Relaxed structures from a DFT study of these cases:
- a Ga vacancy with added 3 H near the interface of amorphous Al2O3 on amorphous InGaZnO4
- a Ga vacancy near the interface of amorphous Al2O3 on amorphous InGaZnO4

They can include metastable forms and reference structures, such as a clean host or a free molecule. Learned potentials proposed many of the starting structures, and made any amorphous part.

A periodic cell (Al52Ga19H3In20O158Zn20), relaxed in r2SCAN:
272
Lattice="11 0 0 0 11 0 0 0 25.6374" pbc="T T T"
O 7.569 9.493 0.22
O 0.28 9.935 0.246
Ga 8.302 3.771 0.311
In 2.57 3.961 0.496
Zn 6.954 0.267 0.686
Zn 3.551 0.558 0.687
O 5.712 7.2 0.67
In 9.411 9.108 1.039
Ga 5.691 5.311 1.073
O 8.972 5.345 1.097
In 3.58 7.526 1.076
O 1.393 7.739 1.143
O 5.839 3.242 1.17
In 10.953 6.16 1.176
O 3.837 5.399 1.315
O 9.088 2.676 1.598
Zn 10.991 2.911 1.641
O 3.344 9.834 1.603
O 0.412 0.989 1.742
O 3.087 2.217 1.651
Zn 1.468 9.665 1.843
O 0.936 4.485 2.18
O 5.826 0.306 2.356
O 8.786 10.634 2.431
O 9.641 7.569 2.523
Ga 5.789 2.139 2.57
O 6.39 5.56 2.859
Zn 8.445 5.841 2.95
Ga 10.359 0.321 3.076
O 4.291 7.709 3.081
Ga 2.838 2.039 3.446
Zn 8.859 2.9 3.497
O 0.394 9.753 3.49
In 4.253 9.892 3.502
O 1.033 6.719 3.701
O 7.159 2.13 3.812
O 4.591 2.705 3.892
Zn 4.978 4.716 3.965
Ga 1.32 4.878 3.979
Ga 10.733 8.004 3.956
In 7.362 10.938 4.093
O 2.898 0.382 4.188
O 9.385 4.57 4.237
Zn 2.86 7.12 4.242
In 6.03 7.336 4.271
O 1.614 3.016 4.356
O 10.1 1.489 4.472
O 6.017 9.401 4.454
O 3.195 5.196 4.564
O 7.937 6.903 4.949
O 2.923 8.839 5.092
Zn 1.576 10.204 5.051
O 8.765 10.073 5.417
Ga 5.733 2.459 5.488
O 6.178 4.269 5.527
Zn 0.145 2.96 5.672
O 10.661 8.158 5.755
O 6.59 0.916 5.904
O 0.861 4.929 5.914
In 8.307 5.008 5.936
O 5.041 6.832 6.089
In 9.757 0.55 6.443
In 2.806 4.099 6.406
In 8.669 8.248 6.534
O 4.166 2.393 6.584
Zn 0.302 6.572 6.73
O 0.792 10.759 6.74
In 3.852 8.309 6.891
O 9.765 2.625 7.036
Zn 2.766 0.959 7.058
O 1.53 2.546 7.174
O 4.107 10.424 7.242
Zn 5.684 5.396 7.321
O 9.415 6.328 7.334
O 1.724 7.714 7.608
In 6.353 10.85 7.618
O 7.038 8.83 7.696
O 7.492 4.442 7.768
Ga 0.794 9.32 7.929
O 8.451 0.421 8.108
O 4.014 4.551 8.075
In 8.121 2.57 8.501
Ga 4.428 2.72 8.544
O 6.11 1.938 8.609
O 10.123 9.052 8.702
In 0.271 3.031 8.795
Zn 8.614 5.549 8.987
O 4.191 8.337 8.968
O 3.333 1.192 9.082
O 5.971 6.107 9.189
Ga 3.88 10.233 9.163
O 1.965 9.784 9.353
In 6.325 8.154 9.53
O 10.983 1.143 9.624
Zn 2.259 7.631 9.577
O 9.48 3.826 9.654
O 5.698 10.464 9.66
In 9.396 10.888 9.937
O 1.697 3.896 10.031
Zn 1.704 0.54 10.133
Ga 4.652 5.297 10.179
O 8.376 7.058 10.219
Ga 10.025 7.925 10.289
O 4.568 3.419 10.368
O 0.511 6.899 10.375
Zn 6.135 1.254 10.5
O 8.104 1.488 10.546
O 3.217 6.424 10.724
Ga 2.941 3.037 11.189
O 9.882 9.444 11.376
In 1.232 5.313 11.582
O 5.964 8.5 11.574
O 2.296 1.413 11.717
In 9.181 2.829 11.691
Zn 7.396 6.106 11.761
O 3.472 9.384 11.774
O 5.428 5.857 11.889
Ga 4.366 7.519 11.878
O 5.354 1.117 12.222
O 0.034 3.388 12.333
Zn 5.209 10.2 12.325
O 8.228 4.535 12.403
O 2.831 4.238 12.563
H 7.2 8.213 12.642
O 10.2 0.827 12.742
Ga 0.937 1.511 12.921
O 7.826 7.591 13.104
Ga 10.601 9.909 13.075
O 0.712 8.331 13.335
Ga 2.467 9.076 13.287
Zn 4.382 4.959 13.405
O 0.427 5.595 13.513
O 3.496 7.383 13.475
Ga 5.959 2.039 13.646
O 7.837 2.161 13.701
O 1.356 10.725 13.778
O 5.915 3.84 13.924
H 7.362 7.336 13.919
Al 7.761 4.084 14.048
Al 0.053 3.982 14.127
O 6.021 10.037 14.185
O 0.943 2.465 14.42
Al 0.611 6.993 14.506
H 5.926 9.095 14.452
O 9.5 10 14.545
In 9.279 1.112 14.865
O 9.411 3.767 14.87
O 7.462 5.609 15.05
O 3.077 9.259 15.088
O 5.321 1.492 15.343
O 4.117 5.647 15.331
Al 3.705 7.506 15.334
O 10.162 7.218 15.469
O 5.642 7.586 15.457
O 1.967 6.75 15.569
Al 1.848 10.427 15.572
Al 6.104 10.95 15.724
O 3.051 3.388 15.856
Al 5.806 5.769 15.879
Al 9.799 8.943 15.91
O 0.648 4.28 16.029
Al 1.415 2.516 16.13
Al 2.447 5.062 16.051
Al 8.642 6.493 16.096
O 7.763 0.338 16.226
O 2.199 0.951 16.291
Al 4.596 2.783 16.416
O 8.216 8.248 16.405
O 0.417 9.633 16.358
O 10.509 1.877 16.53
Al 9.802 3.582 16.701
O 5.74 4.124 16.777
Al 6.518 8.237 16.941
O 5.496 9.78 16.874
O 8.963 5.153 17.22
O 8.06 2.833 17.257
O 3.852 7.659 17.324
O 6.727 6.351 17.43
Al 7.271 4.368 17.643
Al 7.874 1.173 17.794
O 2.464 5.228 17.829
O 2.691 10.154 17.75
O 4.285 1.909 17.91
Al 4.141 9.288 17.879
Al 2.616 1.018 18.143
O 1.539 2.579 18.058
Al 0.937 9.581 18.089
Al 2.681 6.868 18.38
O 10.33 3.526 18.519
Al 10.868 1.791 18.648
O 1.332 7.944 18.581
O 6.474 0.55 18.671
Al 1.151 4.305 18.676
O 6.736 8.501 18.731
O 10.19 9.109 18.658
O 0.84 0.216 18.838
O 9.294 0.833 18.78
O 0.123 5.75 18.974
Al 7.212 6.804 19.182
Al 9.456 5.045 19.259
Al 10.679 7.455 19.332
O 7.487 4.716 19.372
O 8.941 6.83 19.386
Al 5.094 1.514 19.477
O 4.539 9.336 19.659
Al 9.459 10.327 19.691
Al 6.365 9.973 19.799
O 3.322 0.891 19.895
O 3.445 6.731 19.969
O 1.907 4.231 20.357
O 5.941 6.384 20.357
O 0.445 1.934 20.454
O 5.963 2.801 20.467
O 7.967 10.187 20.534
Al 0.957 0.214 20.731
Al 6.157 4.621 20.795
Al 4.837 7.762 20.756
O 5.546 0.349 20.893
O 2.046 9.769 20.872
O 9.773 4.695 20.983
Al 3.741 10.473 20.961
Al 2.951 5.473 21.091
O 0.091 7.49 21.06
O 10.416 10.419 21.124
Al 1.309 2.998 21.493
O 6.196 8.764 21.485
O 4.386 4.584 21.661
Al 6.585 1.653 21.823
Al 0.057 5.782 21.842
Al 1.655 8.184 21.799
O 3.604 8.25 22.02
O 1.826 6.286 22.179
Al 7.581 9.614 22.156
O 8.251 2.341 22.26
O 7.181 4.86 22.315
Al 8.854 4.186 22.409
O 2.707 2.455 22.507
O 0.996 0.497 22.552
O 0.471 3.991 22.655
O 3.86 10.929 22.777
Al 4.148 3.373 22.928
Al 10.603 10.262 22.896
O 6.98 0.105 23.023
O 9.056 9.087 23.011
O 5.609 2.396 23.14
O 9.791 5.935 23.126
Al 2.471 0.862 23.321
O 0.769 8.885 23.297
O 5.023 6.451 23.629
Al 4.144 7.922 23.644
Al 6.578 5.772 23.716
Al 9.282 7.469 23.774
Al 5.344 10.837 23.757
Al 8.694 1.725 23.88
O 9.993 0.545 24.209
O 9.314 3.542 24.207
O 7.581 7.175 24.2
Al 0.098 3.962 24.338
O 5.355 9.133 24.266
O 4.061 3.487 24.694
O 2.828 8.063 24.776
O 2.149 0.552 24.982
Al 5.711 2.65 25.028
Al 1.046 8.414 25.026
O 6.701 4.621 25.102
O 5.196 0.82 25.244
O 7.499 1.963 25.19
O 0.995 5.175 25.224
O 10.271 7.68 25.238
Al 6.558 8.231 25.207
O 0.592 2.602 25.349
Al 0.444 0.768 25.51

A periodic cell (Al52Ga19H3In20O158Zn20, charge +2), relaxed in r2SCAN:
272
Lattice="11 0 0 0 11 0 0 0 25.6374" pbc="T T T"
O 7.567 9.493 0.24
Ga 8.29 3.752 0.33
O 0.278 9.935 0.26
In 2.569 3.948 0.524
Zn 6.949 0.268 0.687
Zn 3.554 0.547 0.693
O 5.694 7.19 0.661
Ga 5.689 5.304 1.075
O 8.974 5.322 1.105
In 3.573 7.513 1.082
In 9.411 9.107 1.053
O 5.861 3.232 1.183
In 10.953 6.15 1.171
O 1.394 7.735 1.153
O 3.837 5.385 1.347
O 9.082 2.646 1.608
O 3.354 9.837 1.631
O 3.114 2.198 1.675
Zn 10.982 2.905 1.658
O 0.43 0.985 1.769
Zn 1.478 9.665 1.842
O 0.94 4.474 2.189
O 5.845 0.292 2.378
O 9.658 7.551 2.519
O 8.809 10.614 2.471
Ga 5.788 2.124 2.577
O 6.391 5.549 2.858
Zn 8.453 5.82 2.95
Ga 10.383 0.307 3.104
O 4.3 7.71 3.087
Ga 2.852 2.003 3.462
Zn 8.868 2.86 3.504
O 0.424 9.739 3.502
In 4.277 9.889 3.52
O 1.059 6.701 3.716
O 7.152 2.125 3.841
O 4.601 2.686 3.916
Zn 4.98 4.691 3.937
Ga 10.762 7.988 3.933
Ga 1.34 4.865 3.984
In 7.383 10.929 4.115
O 9.415 4.531 4.237
Zn 2.876 7.111 4.244
O 2.934 0.375 4.277
In 6.02 7.314 4.269
O 1.648 3.012 4.364
O 10.117 1.46 4.514
O 6.04 9.384 4.484
O 3.222 5.19 4.586
O 7.937 6.852 4.902
O 2.955 8.811 5.126
Zn 1.587 10.15 5.068
Ga 5.783 2.444 5.478
O 6.186 4.268 5.527
O 8.782 10.079 5.453
Zn 0.154 2.927 5.636
O 10.665 8.139 5.734
O 0.886 4.907 5.939
In 8.312 4.962 5.91
O 6.654 0.923 5.958
O 5.088 6.818 6.137
In 2.837 4.06 6.388
In 8.654 8.206 6.425
In 9.805 0.508 6.52
O 4.232 2.388 6.624
Zn 0.319 6.57 6.695
O 0.841 10.716 6.767
In 3.866 8.273 6.915
Zn 2.834 0.916 7.018
O 9.794 2.609 7.042
O 1.591 2.503 7.138
Zn 5.71 5.336 7.301
O 9.414 6.315 7.297
O 4.171 10.372 7.295
O 1.716 7.729 7.638
In 6.417 10.807 7.639
O 7.071 8.789 7.65
O 7.502 4.369 7.757
Ga 0.833 9.358 8.024
O 4.023 4.526 8.132
O 8.49 0.365 8.197
In 8.142 2.494 8.482
Ga 4.457 2.654 8.57
O 6.13 1.856 8.68
In 0.304 2.986 8.72
Zn 8.663 5.475 8.906
O 10.207 9.099 8.887
O 4.22 8.26 9.027
O 3.379 1.134 9.1
O 5.971 6.032 9.236
Ga 3.922 10.183 9.2
O 0.049 1.027 9.336
In 6.357 8.075 9.434
O 2.031 9.739 9.466
O 9.518 3.795 9.635
Zn 2.193 7.583 9.568
O 5.75 10.328 9.741
Ga 4.521 5.245 10.028
Zn 1.71 0.578 10.106
O 1.684 3.806 10.063
O 8.313 6.951 10.134
In 9.505 10.886 10.105
Ga 9.953 7.829 10.27
O 4.565 3.397 10.398
O 0.452 6.83 10.386
Zn 6.191 1.161 10.527
O 8.143 1.481 10.598
O 3.125 6.347 10.708
Ga 2.962 2.987 11.224
O 9.416 9.123 11.53
In 9.157 2.934 11.612
In 1.201 5.239 11.557
Zn 7.265 5.986 11.589
O 2.375 1.349 11.741
O 6.209 8.517 11.694
O 3.674 9.277 11.842
O 5.343 5.872 11.887
Ga 4.24 7.398 11.888
O 10.547 0.411 12.084
H 8.088 8.432 12.172
O 5.395 1.09 12.25
O 0.017 3.241 12.364
O 8.239 4.607 12.417
O 7.27 7.941 12.535
Zn 5.277 10.205 12.45
O 2.781 4.17 12.62
Ga 0.957 1.352 12.878
Ga 10.57 9.766 12.954
O 0.728 8.29 13.237
Ga 2.484 9.092 13.298
Zn 4.39 4.829 13.396
O 0.323 5.517 13.45
O 3.397 7.326 13.489
Ga 6.082 1.938 13.684
O 7.972 2.112 13.679
O 1.443 10.667 13.819
O 5.958 3.756 13.898
Al 7.76 4.107 14.047
H 7.304 9.941 14.018
Al 10.982 3.892 14.117
O 6.391 10.222 14.188
Al 0.576 6.934 14.405
O 9.489 10.077 14.445
O 0.498 2.128 14.467
H 6.074 7.87 14.595
O 9.353 3.797 14.928
In 9.363 1.179 15.012
O 7.394 5.641 14.999
O 3.108 9.217 15.096
O 4.112 5.636 15.328
O 10.104 7.258 15.311
Al 3.574 7.453 15.336
O 5.38 1.458 15.383
O 5.626 7.592 15.405
O 1.89 6.686 15.522
Al 1.891 10.391 15.633
O 3.026 3.327 15.756
Al 9.78 8.979 15.831
Al 6.203 10.96 15.832
O 0.674 4.208 15.872
Al 5.787 5.695 15.897
Al 2.416 5 16.005
Al 8.624 6.497 15.996
Al 1.339 2.47 16.123
O 7.869 0.315 16.322
O 2.18 0.957 16.285
O 8.193 8.261 16.323
O 0.373 9.645 16.337
Al 4.565 2.743 16.403
O 10.48 1.912 16.684
Al 9.732 3.602 16.767
O 5.73 4.09 16.771
O 5.501 9.727 16.847
Al 6.558 8.244 17.01
O 8.906 5.194 17.178
O 8.04 2.837 17.304
O 3.838 7.626 17.267
O 6.636 6.389 17.411
Al 7.246 4.366 17.672
O 2.662 10.131 17.658
O 2.427 5.21 17.777
Al 7.885 1.185 17.887
O 4.254 1.909 17.907
Al 4.115 9.266 17.855
O 1.527 2.608 18.047
Al 0.896 9.588 18.087
Al 2.585 1.026 18.152
Al 2.659 6.845 18.364
O 10.312 3.574 18.541
O 1.325 7.95 18.539
O 6.439 0.534 18.642
Al 10.858 1.816 18.679
Al 1.152 4.312 18.715
O 10.182 9.128 18.681
O 0.854 0.233 18.821
O 6.778 8.506 18.757
O 9.292 0.863 18.868
O 0.127 5.769 18.965
Al 7.207 6.789 19.215
Al 9.462 5.075 19.307
Al 10.681 7.47 19.343
O 7.477 4.76 19.373
O 8.94 6.843 19.388
Al 5.071 1.51 19.482
O 4.522 9.319 19.624
Al 9.447 10.33 19.735
Al 6.347 9.963 19.833
O 3.307 0.871 19.879
O 3.427 6.718 19.948
O 1.906 4.237 20.371
O 5.918 6.383 20.364
O 0.457 1.946 20.453
O 5.968 2.799 20.452
O 7.95 10.211 20.557
Al 0.96 0.22 20.741
Al 6.127 4.619 20.828
Al 4.816 7.757 20.758
O 5.526 0.348 20.881
O 2.035 9.765 20.858
O 9.776 4.705 21.007
Al 3.73 10.461 20.968
Al 2.946 5.482 21.108
O 0.095 7.489 21.064
O 10.423 10.421 21.141
Al 1.308 3 21.517
O 6.18 8.777 21.459
O 4.377 4.578 21.664
Al 6.582 1.651 21.837
Al 1.645 8.194 21.814
Al 0.06 5.79 21.881
O 3.597 8.261 22.014
O 1.829 6.298 22.195
Al 7.565 9.613 22.176
O 8.247 2.345 22.27
O 7.175 4.867 22.321
Al 8.849 4.196 22.434
O 2.708 2.459 22.517
O 1 0.51 22.552
O 0.475 4.001 22.671
O 3.853 10.928 22.777
Al 10.6 10.272 22.915
O 6.954 0.105 23.018
Al 4.141 3.381 22.951
O 9.046 9.09 23.018
O 5.604 2.406 23.141
O 9.779 5.943 23.141
Al 2.471 0.866 23.333
O 0.766 8.895 23.305
O 5.01 6.446 23.599
Al 4.138 7.919 23.646
Al 6.567 5.775 23.728
Al 9.27 7.475 23.791
Al 5.33 10.834 23.768
Al 8.707 1.737 23.89
O 9.999 0.548 24.218
O 9.319 3.543 24.218
O 7.568 7.18 24.209
O 5.356 9.127 24.261
Al 0.104 3.954 24.358
O 4.059 3.485 24.715
O 2.826 8.066 24.78
O 2.149 0.546 24.992
Al 5.713 2.651 25.035
Al 1.044 8.415 25.035
O 6.692 4.617 25.105
O 7.499 1.961 25.191
O 1.004 5.17 25.232
O 10.27 7.682 25.246
Al 6.553 8.236 25.222
O 5.196 0.819 25.252
O 0.596 2.596 25.37
Al 0.448 0.765 25.532

A periodic cell (Al52Ga19H3In20O158Zn20), relaxed in r2SCAN:
272
Lattice="11 0 0 0 11 0 0 0 25.6374" pbc="T T T"
O 7.584 9.49 0.227
Ga 8.29 3.754 0.324
O 0.285 9.934 0.26
In 2.571 3.952 0.504
Zn 6.93 0.255 0.66
Zn 3.555 0.54 0.677
O 5.717 7.191 0.655
Ga 5.7 5.306 1.081
O 8.98 5.325 1.095
In 3.587 7.516 1.07
O 1.399 7.728 1.127
In 9.42 9.097 1.069
O 5.874 3.227 1.176
In 10.959 6.15 1.162
O 3.846 5.391 1.312
O 3.102 2.202 1.634
O 9.071 2.654 1.613
O 3.366 9.804 1.579
Zn 10.973 2.901 1.651
O 0.415 0.984 1.761
Zn 1.491 9.643 1.848
O 0.937 4.469 2.173
O 5.835 0.278 2.33
O 9.674 7.532 2.529
O 8.834 10.579 2.51
Ga 5.824 2.102 2.569
O 6.412 5.544 2.863
Zn 8.468 5.802 2.961
Ga 10.41 0.291 3.125
O 4.336 7.694 3.075
Ga 2.869 2.004 3.429
Zn 8.872 2.84 3.525
O 0.439 9.713 3.505
In 4.317 9.871 3.469
O 1.097 6.703 3.69
O 7.173 2.061 3.838
O 4.62 2.664 3.886
Zn 5.016 4.677 3.977
Ga 1.355 4.859 3.966
Ga 10.774 7.958 3.962
O 2.929 0.335 4.14
O 9.38 4.523 4.246
In 7.442 10.905 4.18
O 1.653 2.989 4.34
Zn 2.92 7.099 4.263
In 6.07 7.316 4.291
O 6.072 9.383 4.447
O 10.119 1.439 4.528
O 3.228 5.164 4.554
O 7.972 6.881 4.98
Zn 1.643 10.149 5.047
O 3.013 8.815 5.115
Ga 5.757 2.39 5.495
O 6.195 4.207 5.531
O 8.823 10.058 5.545
Zn 0.142 2.906 5.633
O 10.701 8.087 5.758
O 0.867 4.876 5.889
O 6.65 0.881 5.98
In 8.315 4.98 5.952
O 5.079 6.783 6.1
In 2.816 4.009 6.353
In 9.841 0.491 6.611
O 4.17 2.294 6.56
In 8.739 8.213 6.613
Zn 0.329 6.509 6.743
O 0.892 10.691 6.751
In 3.918 8.269 6.923
O 9.763 2.594 7.045
Zn 2.775 0.872 7.09
O 1.533 2.488 7.142
Zn 5.665 5.325 7.331
O 4.176 10.361 7.333
O 9.434 6.26 7.37
O 1.788 7.649 7.599
O 7.046 8.759 7.731
In 6.398 10.789 7.696
O 7.478 4.386 7.772
Ga 0.846 9.248 7.943
O 3.999 4.463 8.036
O 8.472 0.367 8.254
In 8.109 2.517 8.491
Ga 4.417 2.663 8.515
O 6.093 1.875 8.624
O 10.151 8.948 8.617
In 0.268 3.011 8.74
Zn 8.534 5.514 9.013
O 4.232 8.254 9.019
O 3.346 1.146 9.095
O 5.97 6.009 9.218
O 0.004 1.031 9.345
Ga 3.911 10.145 9.257
O 1.991 9.716 9.393
O 9.491 3.822 9.628
Zn 2.302 7.537 9.554
In 6.377 8.05 9.564
O 5.725 10.386 9.79
O 1.67 3.846 10.028
Zn 1.682 0.526 10.059
Ga 10.005 7.861 10.19
In 9.432 10.994 10.186
Ga 4.724 5.218 10.28
O 0.522 6.864 10.327
O 8.357 6.989 10.267
O 4.57 3.35 10.38
Zn 6.088 1.29 10.519
O 8.056 1.592 10.596
O 3.229 6.331 10.747
Ga 2.925 2.987 11.161
O 9.717 9.274 11.368
In 1.266 5.309 11.54
In 9.087 3.046 11.619
O 2.272 1.37 11.675
O 6.081 8.249 11.656
O 3.604 9.337 11.74
Ga 4.368 7.428 11.909
O 5.388 5.758 12.016
Zn 7.35 6.382 12.081
O 10.324 0.615 12.249
O 5.356 0.962 12.23
Zn 5.445 10.044 12.179
O 10.983 3.327 12.326
O 8.048 4.578 12.461
O 2.76 4.134 12.589
Ga 0.861 1.499 12.806
Ga 10.633 9.865 12.957
O 0.76 8.333 13.209
Ga 2.513 9.138 13.22
Zn 4.368 4.743 13.429
O 0.367 5.572 13.433
O 3.439 7.403 13.47
H 8.501 8.023 13.519
Ga 6.005 1.77 13.696
O 1.361 10.722 13.735
O 7.888 2.071 13.756
O 8.069 7.198 13.762
O 5.817 3.571 13.938
H 7.379 9.988 14.025
Al 7.619 3.971 14.071
Al 10.964 3.959 14.085
O 6.454 10.252 14.154
O 0.528 2.221 14.439
Al 0.607 7 14.381
O 9.491 10.04 14.445
H 6.159 7.703 14.605
O 9.335 3.849 14.849
In 9.361 1.162 14.971
O 3.058 9.277 15.064
O 7.204 5.362 15.172
O 4.046 5.637 15.306
Al 3.565 7.499 15.293
O 5.327 1.377 15.434
O 10.202 7.301 15.361
O 5.624 7.556 15.406
O 1.899 6.73 15.511
Al 1.816 10.444 15.522
Al 8.573 6.528 15.558
O 2.991 3.337 15.764
Al 6.23 10.916 15.818
O 0.64 4.257 15.872
Al 9.777 8.966 15.872
Al 2.384 5.029 15.988
Al 5.651 5.678 16.003
Al 1.315 2.5 16.101
O 7.881 0.317 16.329
O 2.122 0.959 16.275
O 8.182 8.227 16.295
O 0.366 9.7 16.326
Al 4.537 2.726 16.398
O 10.454 1.962 16.638
Al 9.72 3.701 16.686
O 5.519 9.7 16.841
O 5.614 4.083 16.887
Al 6.574 8.209 17
O 8.897 5.308 17.051
O 8.023 2.905 17.224
O 3.806 7.659 17.235
O 6.506 6.393 17.485
Al 7.26 4.477 17.551
O 2.674 10.172 17.726
Al 7.867 1.261 17.841
O 2.398 5.241 17.762
Al 4.117 9.287 17.829
O 4.202 1.892 17.908
O 1.499 2.63 18.032
Al 2.556 1.034 18.14
Al 0.903 9.625 18.059
Al 2.635 6.878 18.332
O 10.291 3.63 18.486
O 1.301 7.98 18.524
O 6.434 0.582 18.624
Al 10.829 1.866 18.634
O 10.165 9.168 18.649
Al 1.131 4.339 18.693
O 0.818 0.265 18.805
O 9.264 0.928 18.848
O 6.796 8.529 18.753
O 0.13 5.799 19.012
Al 7.203 6.799 19.194
O 7.491 4.781 19.312
Al 9.441 5.11 19.269
Al 10.657 7.507 19.323
O 8.933 6.872 19.409
Al 5.052 1.538 19.462
O 4.53 9.341 19.609
Al 9.442 10.385 19.696
Al 6.353 9.996 19.792
O 3.261 0.911 19.909
O 3.432 6.741 19.91
O 1.916 4.242 20.343
O 0.432 1.98 20.431
O 5.966 2.817 20.44
O 5.932 6.403 20.376
O 7.948 10.254 20.535
Al 0.962 0.253 20.706
Al 4.824 7.781 20.729
Al 6.147 4.635 20.783
O 2.03 9.78 20.847
O 5.513 0.371 20.858
Al 3.723 10.485 20.941
O 9.762 4.712 20.977
Al 2.95 5.498 21.064
O 0.076 7.535 21.053
O 10.418 10.455 21.112
Al 1.31 3.016 21.49
O 6.179 8.802 21.452
O 4.377 4.599 21.642
Al 6.578 1.666 21.811
Al 0.043 5.813 21.824
Al 1.64 8.209 21.788
O 3.599 8.255 21.997
O 1.815 6.308 22.144
Al 7.571 9.633 22.143
O 8.249 2.349 22.253
O 7.179 4.867 22.302
Al 8.854 4.199 22.408
O 1 0.532 22.525
O 2.706 2.481 22.51
O 0.463 4.007 22.647
O 3.849 10.933 22.761
Al 4.147 3.401 22.927
Al 10.605 10.289 22.882
O 6.952 0.116 22.999
O 9.048 9.104 22.992
O 5.607 2.421 23.123
O 9.785 5.959 23.112
Al 2.47 0.881 23.313
O 0.769 8.914 23.292
O 5.018 6.449 23.607
Al 4.142 7.92 23.627
Al 6.575 5.774 23.711
Al 5.329 10.834 23.741
Al 9.276 7.49 23.766
Al 8.708 1.742 23.873
O 10.001 0.551 24.2
O 9.316 3.55 24.202
O 7.576 7.182 24.188
Al 0.103 3.955 24.335
O 5.359 9.131 24.253
O 4.066 3.496 24.696
O 2.827 8.061 24.759
O 2.146 0.551 24.971
Al 5.715 2.657 25.019
Al 1.047 8.422 25.02
O 6.697 4.617 25.095
O 5.191 0.824 25.221
O 7.502 1.959 25.175
O 1.004 5.168 25.215
O 10.268 7.69 25.232
Al 6.563 8.235 25.206
O 0.581 2.596 25.356
Al 0.447 0.763 25.525
